Relaxed structures: Pnma GeS(100) on C2/c Ba2ZnO3(001)

6 cells of GeS(100) on 3 of Ba2ZnO3(001), with [011] along [100]; the film is strained by +3.5% and +0.0% in the plane and −0.8% along its normal. The learned potential PET-MAD placed the film on the substrate, for up to three pairs of terminations. DFT then relaxed up to 6 Å on each side of the interface, with the rest of the substrate held and the rest of the film rigid, and the same atoms of each slab alone.

The strained slab of Pnma GeS(100) alone (60 Ge and 60 S atoms), relaxed in r2SCAN+rVV10:
120
Lattice="5.8028 0 0 -2.9014 16.9923 0 0 0 38.4" pbc="T T F"
Ge 1.492 2.49 7.401
Ge 3.91 5.32 7.402
Ge 0.525 8.153 7.398
Ge 2.941 10.987 7.402
Ge -0.442 13.818 7.4
Ge 1.976 16.651 7.401
S 1.488 0.052 7.678
S 3.906 2.881 7.68
S 0.521 5.714 7.678
S 2.938 8.548 7.679
S -0.448 11.38 7.677
S 1.972 14.212 7.679
S 4.4 0.042 9.719
S 1.016 2.872 9.719
S 3.435 5.706 9.719
S 0.049 8.539 9.715
S 2.467 11.371 9.719
S -0.918 14.202 9.717
Ge 4.404 2.48 10.007
Ge 1.02 5.311 10.005
Ge 3.436 8.144 10.005
Ge 0.052 10.977 10.004
Ge 2.47 13.808 10.005
Ge -0.916 16.64 10.005
Ge 2.396 1.743 12.664
Ge 4.814 4.575 12.664
Ge 1.429 7.407 12.664
Ge 3.847 10.239 12.664
Ge 0.462 13.071 12.664
Ge 2.88 15.903 12.664
S -0.015 1.348 12.954
S 2.403 4.18 12.954
S -0.982 7.012 12.954
S 1.436 9.844 12.954
S -1.949 12.676 12.954
S 0.469 15.508 12.954
S 2.887 1.35 15.004
S -0.498 4.182 15.004
S 1.92 7.014 15.004
S -1.465 9.846 15.004
S 0.953 12.678 15.004
S -2.432 15.51 15.004
Ge 5.299 1.741 15.295
Ge 1.914 4.573 15.295
Ge 4.332 7.405 15.295
Ge 0.946 10.237 15.295
Ge 3.364 13.069 15.295
Ge -0.021 15.901 15.295
Ge 1.564 2.477 17.877
Ge 3.982 5.309 17.877
Ge 0.597 8.142 17.877
Ge 3.015 10.973 17.877
Ge -0.37 13.806 17.877
Ge 2.048 16.638 17.877
S 1.559 0.042 18.179
S 3.977 2.874 18.179
S 0.592 5.706 18.179
S 3.01 8.538 18.179
S -0.375 11.37 18.179
S 2.043 14.203 18.179
S 4.463 0.042 20.215
S 1.077 2.874 20.215
S 3.495 5.706 20.215
S 0.11 8.538 20.215
S 2.528 11.37 20.215
S -0.857 14.202 20.215
Ge 4.468 2.48 20.518
Ge 1.083 5.312 20.518
Ge 3.501 8.144 20.518
Ge 0.116 10.976 20.518
Ge 2.534 13.808 20.518
Ge -0.851 16.64 20.518
Ge 2.396 1.743 23.101
Ge 4.814 4.575 23.101
Ge 1.429 7.407 23.101
Ge 3.847 10.239 23.101
Ge 0.462 13.071 23.101
Ge 2.88 15.903 23.101
S -0.015 1.348 23.392
S 2.403 4.18 23.392
S -0.982 7.012 23.392
S 1.436 9.844 23.392
S -1.949 12.676 23.392
S 0.469 15.508 23.392
S 2.887 1.35 25.441
S -0.498 4.182 25.441
S 1.92 7.014 25.441
S -1.465 9.846 25.441
S 0.953 12.678 25.441
S -2.432 15.51 25.441
Ge 5.299 1.741 25.733
Ge 1.914 4.573 25.733
Ge 4.332 7.405 25.733
Ge 0.946 10.237 25.733
Ge 3.364 13.069 25.733
Ge -0.021 15.901 25.733
Ge 1.489 2.492 28.425
Ge 3.907 5.324 28.425
Ge 0.522 8.156 28.425
Ge 2.94 10.988 28.425
Ge -0.445 13.82 28.425
Ge 1.973 16.652 28.425
S 1.489 0.055 28.719
S 3.907 2.887 28.719
S 0.522 5.719 28.719
S 2.94 8.551 28.719
S -0.445 11.383 28.719
S 1.973 14.215 28.719
S 4.38 0.069 30.738
S 0.995 2.901 30.738
S 3.413 5.733 30.738
S 0.028 8.565 30.738
S 2.446 11.397 30.738
S -0.939 14.229 30.738
Ge 4.383 2.504 31.037
Ge 0.998 5.336 31.037
Ge 3.415 8.168 31.037
Ge 0.03 11 31.037
Ge 2.448 13.832 31.037
Ge -0.937 16.664 31.037
